Relaxed crystal structures

PtIn (Immm), relaxed in r2SCAN:
{"group": "Immm", "cell": {"a": 4.367, "b": 5.583, "c": 16.868}, "sites": [["Pt", "2a", 0, 0, 0], ["Pt", "8l", 0, 0.2604, 0.1452], ["In", "2d", 0.5, 0, 0.5], ["In", "4j", 0.5, 0, 0.1007], ["In", "4i", 0, 0, 0.2845]]}

Pt5In3 (Immm), relaxed in r2SCAN:
{"group": "Immm", "cell": {"a": 3.997, "b": 5.604, "c": 13.152}, "sites": [["In", "2a", 0, 0, 0], ["Pt", "2d", 0.5, 0, 0.5], ["Pt", "8l", 0, 0.2507, 0.3903], ["In", "4j", 0.5, 0, 0.285]]}

PtIn (Pnma), relaxed in r2SCAN:
{"group": "Pnma", "cell": {"a": 5.988, "b": 4.334, "c": 5.741}, "sites": [["Pt", "4c", 0.0292, 0.25, 0.1682], ["In", "4c", 0.1693, 0.25, 0.6301]]}

Pt3In4 (C2/m), relaxed in r2SCAN:
{"group": "C2/m", "cell": {"a": 12.801, "b": 4.283, "c": 5.511, "beta": 105.62}, "sites": [["Pt", "2a", 0, 0, 0], ["Pt", "4i", 0.2163, 0, 0.3223], ["In", "4i", 0.4264, 0, 0.6864], ["In", "4i", 0.1723, 0, 0.8054]]}
